Relaxed structures: amorphous Si0.7Tb0.3O1.59N0.18 on GaN

The learned potential PET-MAD made the insulator by melting and quenching. DFT then relaxed each cell, the stacks only partly.

A periodic stack with two interfaces, and hydrogen caps where the channel is cut (Ga120H18N129O75Si30Tb13), relaxed in r2SCAN:
385
Lattice="9.5674 5.5237 0 -9.5674 5.5237 0 0 0 47.6108" pbc="T T T"
Ga 1.611 2.851 0.02
Ga 0.025 0.018 0.122
Ga -1.647 2.753 0.109
Ga 3.176 5.422 0.058
Ga 6.388 5.42 0.102
Ga -6.403 5.568 0.113
Ga -3.155 5.622 0.053
N 6.297 7.341 0.544
N -0.137 7.386 0.471
N 3.181 1.904 0.599
N -4.77 4.665 0.607
N 3.145 7.325 0.572
N 0.015 1.882 0.675
N -1.624 4.605 0.681
N 8.032 4.647 0.74
N 1.5 4.657 0.671
N -3.334 7.455 0.655
N 1.619 10.092 0.665
N 4.782 4.704 0.821
Ga -0.022 7.364 2.517
Ga 3.186 7.355 2.545
Ga 0.006 1.85 2.611
Ga 3.196 1.861 2.579
Ga -4.774 4.61 2.582
Ga -1.588 4.61 2.605
Ga 1.578 4.613 2.604
Ga -3.213 7.383 2.587
Ga 6.355 7.357 2.561
Ga 1.598 10.112 2.608
Ga 4.782 4.607 2.682
Ga -1.586 10.128 2.65
N 0 0 3.237
N -4.784 2.762 3.237
N -1.595 2.762 3.237
N 1.595 2.762 3.237
N 4.784 2.762 3.237
N -6.378 5.524 3.237
N -3.189 5.524 3.237
N 0 5.524 3.237
N 3.189 5.524 3.237
N 6.378 5.524 3.237
N -1.595 8.286 3.237
N 1.595 8.286 3.237
Ga 0 0 5.194
Ga -4.784 2.762 5.194
Ga -1.595 2.762 5.194
Ga 1.595 2.762 5.194
Ga 4.784 2.762 5.194
Ga -6.378 5.524 5.194
Ga -3.189 5.524 5.194
Ga 0 5.524 5.194
Ga 3.189 5.524 5.194
Ga 6.378 5.524 5.194
Ga -1.595 8.286 5.194
Ga 1.595 8.286 5.194
N -3.189 1.841 5.835
N 0 1.841 5.835
N 3.189 1.841 5.835
N -7.973 4.603 5.835
N -4.784 4.603 5.835
N -1.595 4.603 5.835
N 1.595 4.603 5.835
N 4.784 4.603 5.835
N 7.973 4.603 5.835
N -3.189 7.365 5.835
N 0 7.365 5.835
N 3.189 7.365 5.835
Ga -3.189 1.841 7.792
Ga 0 1.841 7.792
Ga 3.189 1.841 7.792
Ga -7.973 4.603 7.792
Ga -4.784 4.603 7.792
Ga -1.595 4.603 7.792
Ga 1.595 4.603 7.792
Ga 4.784 4.603 7.792
Ga 7.973 4.603 7.792
Ga -3.189 7.365 7.792
Ga 0 7.365 7.792
Ga 3.189 7.365 7.792
N 0 0 8.432
N -4.784 2.762 8.432
N -1.595 2.762 8.432
N 1.595 2.762 8.432
N 4.784 2.762 8.432
N -6.378 5.524 8.432
N -3.189 5.524 8.432
N 0 5.524 8.432
N 3.189 5.524 8.432
N 6.378 5.524 8.432
N -1.595 8.286 8.432
N 1.595 8.286 8.432
Ga 0 0 10.389
Ga -4.784 2.762 10.389
Ga -1.595 2.762 10.389
Ga 1.595 2.762 10.389
Ga 4.784 2.762 10.389
Ga -6.378 5.524 10.389
Ga -3.189 5.524 10.389
Ga 0 5.524 10.389
Ga 3.189 5.524 10.389
Ga 6.378 5.524 10.389
Ga -1.595 8.286 10.389
Ga 1.595 8.286 10.389
N -3.189 1.841 11.029
N 0 1.841 11.029
N 3.189 1.841 11.029
N -7.973 4.603 11.029
N -4.784 4.603 11.029
N -1.595 4.603 11.029
N 1.595 4.603 11.029
N 4.784 4.603 11.029
N 7.973 4.603 11.029
N -3.189 7.365 11.029
N 0 7.365 11.029
N 3.189 7.365 11.029
H -3.189 1.841 12.049
H 0 1.841 12.049
H 3.189 1.841 12.049
H -7.973 4.603 12.049
H -1.595 4.603 12.049
H 4.784 4.603 12.049
H -3.189 7.365 12.049
H 0 7.365 12.049
H 3.189 7.365 12.049
H -3.189 1.841 16.009
H 0 1.841 16.009
H 3.189 1.841 16.009
H -7.973 4.603 16.009
H -1.595 4.603 16.009
H 4.784 4.603 16.009
H -3.189 7.365 16.009
H 0 7.365 16.009
H 3.189 7.365 16.009
N -3.189 1.841 17.029
N 0 1.841 17.029
N 3.189 1.841 17.029
N -7.973 4.603 17.029
N -4.784 4.603 17.029
N -1.595 4.603 17.029
N 1.595 4.603 17.029
N 4.784 4.603 17.029
N 7.973 4.603 17.029
N -3.189 7.365 17.029
N 0 7.365 17.029
N 3.189 7.365 17.029
Ga 0 0 17.669
Ga -4.784 2.762 17.669
Ga -1.595 2.762 17.669
Ga 1.595 2.762 17.669
Ga 4.784 2.762 17.669
Ga -6.378 5.524 17.669
Ga -3.189 5.524 17.669
Ga 0 5.524 17.669
Ga 3.189 5.524 17.669
Ga 6.378 5.524 17.669
Ga -1.595 8.286 17.669
Ga 1.595 8.286 17.669
N 0 0 19.626
N -4.784 2.762 19.626
N -1.595 2.762 19.626
N 1.595 2.762 19.626
N 4.784 2.762 19.626
N -6.378 5.524 19.626
N -3.189 5.524 19.626
N 0 5.524 19.626
N 3.189 5.524 19.626
N 6.378 5.524 19.626
N -1.595 8.286 19.626
N 1.595 8.286 19.626
Ga -3.189 1.841 20.266
Ga 0 1.841 20.266
Ga 3.189 1.841 20.266
Ga -7.973 4.603 20.266
Ga -4.784 4.603 20.266
Ga -1.595 4.603 20.266
Ga 1.595 4.603 20.266
Ga 4.784 4.603 20.266
Ga 7.973 4.603 20.266
Ga -3.189 7.365 20.266
Ga 0 7.365 20.266
Ga 3.189 7.365 20.266
N -3.189 1.841 22.223
N 0 1.841 22.223
N 3.189 1.841 22.223
N -7.973 4.603 22.223
N -4.784 4.603 22.223
N -1.595 4.603 22.223
N 1.595 4.603 22.223
N 4.784 4.603 22.223
N 7.973 4.603 22.223
N -3.189 7.365 22.223
N 0 7.365 22.223
N 3.189 7.365 22.223
Ga 0 0 22.863
Ga -4.784 2.762 22.863
Ga -1.595 2.762 22.863
Ga 1.595 2.762 22.863
Ga 4.784 2.762 22.863
Ga -6.378 5.524 22.863
Ga -3.189 5.524 22.863
Ga 0 5.524 22.863
Ga 3.189 5.524 22.863
Ga 6.378 5.524 22.863
Ga -1.595 8.286 22.863
Ga 1.595 8.286 22.863
N 0 0 24.82
N -4.784 2.762 24.82
N -1.595 2.762 24.82
N 1.595 2.762 24.82
N 4.784 2.762 24.82
N -6.378 5.524 24.82
N -3.189 5.524 24.82
N 0 5.524 24.82
N 3.189 5.524 24.82
N 6.378 5.524 24.82
N -1.595 8.286 24.82
N 1.595 8.286 24.82
Ga 4.81 4.594 25.434
Ga 3.2 7.364 25.372
Ga -3.183 1.843 25.454
Ga 0.013 1.841 25.486
Ga -7.963 4.598 25.484
Ga -4.793 4.602 25.456
Ga -1.585 4.601 25.451
Ga 1.574 4.596 25.467
Ga -6.381 7.359 25.497
Ga -3.185 7.373 25.495
Ga -0.019 7.355 25.477
Ga -1.586 10.125 25.511
N 3.258 7.306 27.251
N 0.067 1.827 27.447
N -3.144 1.853 27.383
N -4.789 4.582 27.398
N -1.558 4.586 27.373
N 1.57 4.59 27.434
N 4.869 4.563 27.355
N -0.044 7.336 27.425
N -6.378 7.319 27.456
N -3.176 7.357 27.477
N 1.644 10.045 27.459
N -1.544 10.127 27.488
Ga 3.236 5.461 27.805
Ga 1.639 8.155 27.906
Ga -1.548 2.734 28.008
Ga -3.177 5.482 27.952
Ga 4.808 8.253 27.976
Ga -9.492 5.506 28.099
Ga -6.341 5.476 28.141
Ga -0.017 5.52 28.138
Ga 6.41 5.547 28.09
Ga -4.779 8.271 28.083
Ga 1.643 2.765 28.155
Ga -1.585 8.287 28.18
O 1.84 7.18 29.474
O -3.137 5.052 29.743
O 3.536 5.31 29.696
O 4.431 7.967 29.742
O -1.266 2.997 29.837
O 6.533 5.95 29.826
O 4.536 2.88 29.887
O -8.942 5.817 29.853
O 1.911 3.14 30.011
O -6.305 5.355 30.032
O -0.489 5.432 30.047
O -1.412 8.277 30.008
Si 3.323 6.92 30.198
Si -1.776 4.441 30.429
Si 3.374 3.787 30.566
Si -7.758 5.117 30.791
O 1.498 9.149 31.224
Si 6.63 5.821 31.426
Tb 0.612 7.084 31.401
Tb 0.261 2.027 31.513
Si -2.128 8.441 31.507
O 2.919 6.807 31.687
O 6.582 4.242 31.754
Tb -4.268 5.559 31.787
O -3.035 7.168 31.82
O -2.317 4.235 31.929
O -1.585 1.014 31.982
O 3.402 4.088 32.102
O -7.866 5.966 32.176
O 5.506 6.544 32.345
O -0.815 8.473 32.462
O 1.504 7.339 33.393
Tb -2.697 2.517 33.496
O -0.293 2.745 33.503
Tb 0.776 9.533 33.542
Tb 3.585 5.938 33.553
O 1.027 4.955 33.696
O -4.269 4.984 33.879
Si 0.78 3.518 34.437
O -0.804 6.468 34.589
O 2.102 2.585 34.681
Si 0.884 6.514 34.663
O 4.89 7.272 34.927
O -0.235 10.813 34.879
O 0.887 8.165 35.438
Si -4.399 5.386 35.461
O 2.128 5.898 35.583
N -2.477 2.849 35.676
O -5.444 6.63 35.66
Si -1.648 6.881 35.921
O 0.137 3.72 35.959
Si 2.706 1.845 36.06
O -2.936 5.885 36.124
O -2.231 8.416 36.134
Si -4.077 2.555 36.244
O -4.824 4.062 36.303
Si -9.36 5.523 36.388
O -7.824 6.073 36.438
Si -1.12 2.878 36.593
O -0.644 1.302 36.975
Si 0.622 8.048 37.042
O 2.769 3.003 37.169
N -0.462 6.7 37.158
N -0.136 9.622 37.415
Tb 2.125 5.107 37.623
Si -1.852 9.176 37.559
N 5.52 7.436 37.832
N 1.995 7.592 37.89
O 6.944 4.944 38.034
O -1.378 3.369 38.138
Tb -1.52 5.504 38.722
O -2.188 8.026 38.729
O -6.904 4.719 38.808
Tb -1.87 1.215 38.873
Si 2.508 8.617 39.012
Si 4.648 6.96 39.131
O 3.803 5.56 39.211
O 0.65 5.145 39.423
O 0.588 0.888 39.645
Si -8.009 5.194 39.864
O 3.708 8.079 39.931
O 1.1 9.034 40.131
Si -2.625 7.862 40.317
O 5.788 6.724 40.417
O -2.568 6.273 40.473
O -3.921 8.667 40.785
Si 0.772 5.137 41.034
O -1.344 8.558 41.131
O -1.342 1.389 41.221
Tb 4.342 4.685 41.277
O -7.358 5.48 41.348
O -0.707 4.301 41.376
Si 0.202 8.281 41.373
O 0.628 6.733 41.519
Tb 0.777 2.06 41.649
N 1.952 4.218 41.817
Si 6.717 7.002 41.775
O -2.899 3.007 42.392
O 0.639 9.212 42.617
Si -1.626 3.967 42.671
O 6.202 5.841 42.732
Si -7.763 4.815 42.82
O 4.324 3.935 43.445
N -8.272 6.27 43.509
O -0.427 3.173 43.588
O -2.036 5.172 43.595
N -6.58 3.997 43.708
O -2.632 7.665 43.924
Tb 6.299 4.116 44.105
O 3.129 6.653 44.115
Tb 2.501 4.621 44.19
O -4.452 5.774 44.493
Si -2.866 6.221 44.501
Si 2.908 8.089 44.771
Si -5.608 4.75 44.88
Si 1.304 0.773 45.147
Si -0.281 3.331 45.214
O 1.13 2.412 45.621
N -5.346 3.29 45.722
O 0.263 4.776 45.706
O 1.574 8.052 45.709
O -6.725 5.796 45.77
O -1.583 2.749 45.889
O -9.416 5.497 45.907
O -2.395 6.078 46.045
O 3.387 4.084 46.29
O 6.445 3.978 46.356
Ga -4.87 2.82 47.483
Ga 4.703 3.038 47.496
Ga -0.093 5.504 47.481
Ga 1.54 8.261 47.518
Ga -1.812 8.401 47.585

A periodic stack with two interfaces, and hydrogen caps where the channel is cut (Ga120H18N129O75Si30Tb13), relaxed in r2SCAN:
385
Lattice="9.5674 5.5237 0 -9.5674 5.5237 0 0 0 47.0095" pbc="T T T"
Ga 3.23 5.582 0.025
Ga 4.74 8.214 0.023
Ga -6.301 5.521 0.071
Ga 1.595 8.269 0.113
Ga 4.754 2.747 0.201
Ga -3.135 5.493 0.212
N 6.364 7.258 0.511
N 0.054 1.906 0.561
N -7.896 4.614 0.646
N -1.559 4.576 0.632
N 4.818 4.572 0.629
N 1.568 4.701 0.552
N -3.191 7.356 0.596
N -0.093 7.434 0.627
N 3.181 1.838 0.689
N -4.714 4.555 0.671
N 8.102 4.699 0.765
N 3.193 7.379 0.785
Ga 0.007 1.846 2.545
Ga 1.584 4.623 2.541
Ga 6.377 7.342 2.53
Ga 3.175 1.84 2.634
Ga -7.974 4.603 2.593
Ga -4.783 4.587 2.63
Ga -1.571 4.59 2.595
Ga 4.791 4.618 2.605
Ga 7.991 4.622 2.637
Ga -3.178 7.37 2.63
Ga -0.015 7.371 2.571
Ga 3.189 7.369 2.659
N 0 0 3.237
N -4.784 2.762 3.237
N -1.595 2.762 3.237
N 1.595 2.762 3.237
N 4.784 2.762 3.237
N -6.378 5.524 3.237
N -3.189 5.524 3.237
N 0 5.524 3.237
N 3.189 5.524 3.237
N 6.378 5.524 3.237
N -1.595 8.286 3.237
N 1.595 8.286 3.237
Ga 0 0 5.194
Ga -4.784 2.762 5.194
Ga -1.595 2.762 5.194
Ga 1.595 2.762 5.194
Ga 4.784 2.762 5.194
Ga -6.378 5.524 5.194
Ga -3.189 5.524 5.194
Ga 0 5.524 5.194
Ga 3.189 5.524 5.194
Ga 6.378 5.524 5.194
Ga -1.595 8.286 5.194
Ga 1.595 8.286 5.194
N -3.189 1.841 5.835
N 0 1.841 5.835
N 3.189 1.841 5.835
N -7.973 4.603 5.835
N -4.784 4.603 5.835
N -1.595 4.603 5.835
N 1.595 4.603 5.835
N 4.784 4.603 5.835
N 7.973 4.603 5.835
N -3.189 7.365 5.835
N 0 7.365 5.835
N 3.189 7.365 5.835
Ga -3.189 1.841 7.792
Ga 0 1.841 7.792
Ga 3.189 1.841 7.792
Ga -7.973 4.603 7.792
Ga -4.784 4.603 7.792
Ga -1.595 4.603 7.792
Ga 1.595 4.603 7.792
Ga 4.784 4.603 7.792
Ga 7.973 4.603 7.792
Ga -3.189 7.365 7.792
Ga 0 7.365 7.792
Ga 3.189 7.365 7.792
N 0 0 8.432
N -4.784 2.762 8.432
N -1.595 2.762 8.432
N 1.595 2.762 8.432
N 4.784 2.762 8.432
N -6.378 5.524 8.432
N -3.189 5.524 8.432
N 0 5.524 8.432
N 3.189 5.524 8.432
N 6.378 5.524 8.432
N -1.595 8.286 8.432
N 1.595 8.286 8.432
Ga 0 0 10.389
Ga -4.784 2.762 10.389
Ga -1.595 2.762 10.389
Ga 1.595 2.762 10.389
Ga 4.784 2.762 10.389
Ga -6.378 5.524 10.389
Ga -3.189 5.524 10.389
Ga 0 5.524 10.389
Ga 3.189 5.524 10.389
Ga 6.378 5.524 10.389
Ga -1.595 8.286 10.389
Ga 1.595 8.286 10.389
N -3.189 1.841 11.029
N 0 1.841 11.029
N 3.189 1.841 11.029
N -7.973 4.603 11.029
N -4.784 4.603 11.029
N -1.595 4.603 11.029
N 1.595 4.603 11.029
N 4.784 4.603 11.029
N 7.973 4.603 11.029
N -3.189 7.365 11.029
N 0 7.365 11.029
N 3.189 7.365 11.029
H -3.189 1.841 12.049
H 0 1.841 12.049
H 3.189 1.841 12.049
H -7.973 4.603 12.049
H -1.595 4.603 12.049
H 4.784 4.603 12.049
H -3.189 7.365 12.049
H 0 7.365 12.049
H 3.189 7.365 12.049
H -3.189 1.841 16.009
H 0 1.841 16.009
H 3.189 1.841 16.009
H -7.973 4.603 16.009
H -1.595 4.603 16.009
H 4.784 4.603 16.009
H -3.189 7.365 16.009
H 0 7.365 16.009
H 3.189 7.365 16.009
N -3.189 1.841 17.029
N 0 1.841 17.029
N 3.189 1.841 17.029
N -7.973 4.603 17.029
N -4.784 4.603 17.029
N -1.595 4.603 17.029
N 1.595 4.603 17.029
N 4.784 4.603 17.029
N 7.973 4.603 17.029
N -3.189 7.365 17.029
N 0 7.365 17.029
N 3.189 7.365 17.029
Ga 0 0 17.669
Ga -4.784 2.762 17.669
Ga -1.595 2.762 17.669
Ga 1.595 2.762 17.669
Ga 4.784 2.762 17.669
Ga -6.378 5.524 17.669
Ga -3.189 5.524 17.669
Ga 0 5.524 17.669
Ga 3.189 5.524 17.669
Ga 6.378 5.524 17.669
Ga -1.595 8.286 17.669
Ga 1.595 8.286 17.669
N 0 0 19.626
N -4.784 2.762 19.626
N -1.595 2.762 19.626
N 1.595 2.762 19.626
N 4.784 2.762 19.626
N -6.378 5.524 19.626
N -3.189 5.524 19.626
N 0 5.524 19.626
N 3.189 5.524 19.626
N 6.378 5.524 19.626
N -1.595 8.286 19.626
N 1.595 8.286 19.626
Ga -3.189 1.841 20.266
Ga 0 1.841 20.266
Ga 3.189 1.841 20.266
Ga -7.973 4.603 20.266
Ga -4.784 4.603 20.266
Ga -1.595 4.603 20.266
Ga 1.595 4.603 20.266
Ga 4.784 4.603 20.266
Ga 7.973 4.603 20.266
Ga -3.189 7.365 20.266
Ga 0 7.365 20.266
Ga 3.189 7.365 20.266
N -3.189 1.841 22.223
N 0 1.841 22.223
N 3.189 1.841 22.223
N -7.973 4.603 22.223
N -4.784 4.603 22.223
N -1.595 4.603 22.223
N 1.595 4.603 22.223
N 4.784 4.603 22.223
N 7.973 4.603 22.223
N -3.189 7.365 22.223
N 0 7.365 22.223
N 3.189 7.365 22.223
Ga 0 0 22.863
Ga -4.784 2.762 22.863
Ga -1.595 2.762 22.863
Ga 1.595 2.762 22.863
Ga 4.784 2.762 22.863
Ga -6.378 5.524 22.863
Ga -3.189 5.524 22.863
Ga 0 5.524 22.863
Ga 3.189 5.524 22.863
Ga 6.378 5.524 22.863
Ga -1.595 8.286 22.863
Ga 1.595 8.286 22.863
N 0 0 24.82
N -4.784 2.762 24.82
N -1.595 2.762 24.82
N 1.595 2.762 24.82
N 4.784 2.762 24.82
N -6.378 5.524 24.82
N -3.189 5.524 24.82
N 0 5.524 24.82
N 3.189 5.524 24.82
N 6.378 5.524 24.82
N -1.595 8.286 24.82
N 1.595 8.286 24.82
Ga -0.007 1.842 25.441
Ga 1.581 4.607 25.44
Ga -6.383 7.358 25.427
Ga 1.59 10.125 25.435
Ga -4.784 4.593 25.488
Ga -1.595 4.607 25.531
Ga 4.792 4.608 25.453
Ga 7.952 4.6 25.503
Ga -3.179 7.358 25.492
Ga -0.002 7.374 25.454
Ga 3.187 7.37 25.497
Ga 6.376 7.36 25.493
N 1.526 4.599 27.35
N -6.402 7.327 27.34
N -0.028 1.822 27.364
N -4.819 4.554 27.441
N 4.777 4.599 27.375
N -0.013 7.421 27.361
N 6.359 7.352 27.428
N 1.559 10.122 27.357
N -1.607 4.618 27.534
N 7.901 4.606 27.476
N -3.186 7.348 27.466
N 3.156 7.357 27.5
Ga 1.547 2.743 27.948
Ga -4.806 8.27 27.933
Ga -6.419 5.5 27.987
Ga 3.132 5.469 27.985
Ga 9.527 5.519 27.97
Ga 1.559 8.319 28.043
Ga -1.587 2.716 28.098
Ga 0.02 5.597 28.086
Ga 4.783 8.243 28.141
Ga -1.593 8.285 28.134
Ga -3.255 5.513 28.164
Ga 6.308 5.53 28.165
O 3.198 5.007 29.735
O 4.402 2.635 29.751
O 1.725 2.773 29.756
O -6.684 5.328 29.842
O -9.436 5.488 29.811
O 0.419 6.175 29.781
O -1.529 2.463 29.901
O -1.275 8.22 29.942
O -3.659 5.38 29.953
O 6.12 5.592 30.026
O 4.978 7.977 29.994
O 1.335 8.735 30.002
Si 3.073 3.511 30.238
Si 0.087 7.573 30.542
Si -8.091 4.882 30.569
Si 5.159 6.595 30.94
Tb -2.87 3.64 31.12
Tb -5.155 6.497 31.242
Tb -1.084 0.87 31.528
O 3.202 3.107 31.83
O 3.885 6.221 31.796
N -8.261 5.576 32.08
O 6.27 7.115 32.08
O 0.377 7.522 32.095
O -3.458 7.28 32.231
O 0.938 4.422 32.319
O -1.598 5.301 32.37
O -1.126 2.825 32.606
O 3.369 8.886 32.633
O -4.024 4.82 32.886
Si 2.154 3.558 32.998
Si -0.513 4.24 33.05
Tb 2.278 7.005 32.989
Si -2.868 6.095 33.064
Si -7.779 6.117 33.619
O 1.607 2.243 33.724
Si -5.463 4.273 33.702
O 2.851 4.71 33.847
O 8.02 5.437 33.768
N -6.162 5.821 34.118
Tb 6.433 6.939 34.431
O -0.281 4.584 34.598
O -2.539 6.439 34.564
O -8.737 5.495 34.78
Si -0.604 10.308 34.919
O 4.948 5.646 35.106
O -0.368 8.636 35.097
Si 3.416 5.339 35.248
O -2.287 3.118 35.268
N -5.286 3.718 35.272
O 2.553 6.725 35.343
Si -5.685 5.318 35.844
Si -1.11 3.961 35.912
Si -2.799 6.335 36.143
O 3.11 4.151 36.278
O -4.379 6.174 36.398
N -1.274 10.309 36.528
Si -1.026 8.616 36.622
O -1.767 5.254 36.723
O -0.096 3.174 36.828
O -2.44 7.799 36.797
Tb 2.897 8.368 36.948
N -6.805 5.151 37.095
O 6.364 6.558 37.371
Si 3.241 3.799 37.829
Si 7.59 5.647 37.815
O -0.018 8.034 37.781
O -4.9 3.184 38.198
N 3.107 2.219 38.257
O 1.842 4.484 38.462
O 4.518 4.517 38.512
Si -6.633 6.082 38.514
O -0.872 1.009 38.631
Tb 0.694 2.494 38.617
O 2.858 6.859 38.804
O 7.213 4.59 39.047
Tb 5.112 6.678 39.101
Tb -3.909 8.146 39.219
O -5.21 5.683 39.306
Si -0.38 7.592 39.385
Si -4.626 4.138 39.517
Si 1.952 5.725 39.486
O -7.954 5.94 39.523
O -1.921 7.437 39.67
O 0.463 6.245 39.76
N -3.024 4.181 39.917
O 0.353 8.764 40.268
Tb 9.074 5.243 40.372
O -5.566 3.347 40.614
O -0.407 3.266 40.578
O -2.655 1.588 40.803
Si -2.139 3.213 40.812
O 2.591 5.081 40.859
O 4.615 3.143 41.043
O 4.962 5.715 41.498
Si 3.907 4.437 41.607
Tb 2.19 8.813 41.683
Si 6.345 6.275 42.121
Si -0.147 3.727 42.195
O 7.451 5.135 42.346
O 0.682 10.546 42.428
N -1.774 3.359 42.51
O -0.123 5.331 42.48
N 1.107 2.928 42.958
O -6.239 4.708 43.122
O 2.964 7.354 43.092
O 3.516 4.204 43.184
O 6.048 7.216 43.432
O -0.005 7.711 43.377
Tb -7.777 6.338 43.694
Si 0.096 6.179 43.845
Tb -0.866 9.637 43.797
Si -2.673 3.052 43.857
Si 2.097 3.915 43.907
O -3.67 4.354 44.209
Si -5.275 4.494 44.362
O 1.461 5.349 44.421
Si 3.041 7.271 44.646
O -1.772 2.747 45.154
O 2.372 2.946 45.242
O -9.235 5.477 45.164
O -0.846 5.955 45.199
O 4.045 8.601 45.248
O -5.788 5.74 45.318
O 3.866 6.088 45.41
O 1.676 7.76 45.4
O -2.478 9.465 45.57
Ga -0.064 5.633 46.842
Ga -1.605 2.733 46.94
Ga 1.654 2.851 46.948
Ga 6.486 5.32 46.893
Ga -9.473 5.561 46.972
Ga -1.652 8.447 46.986
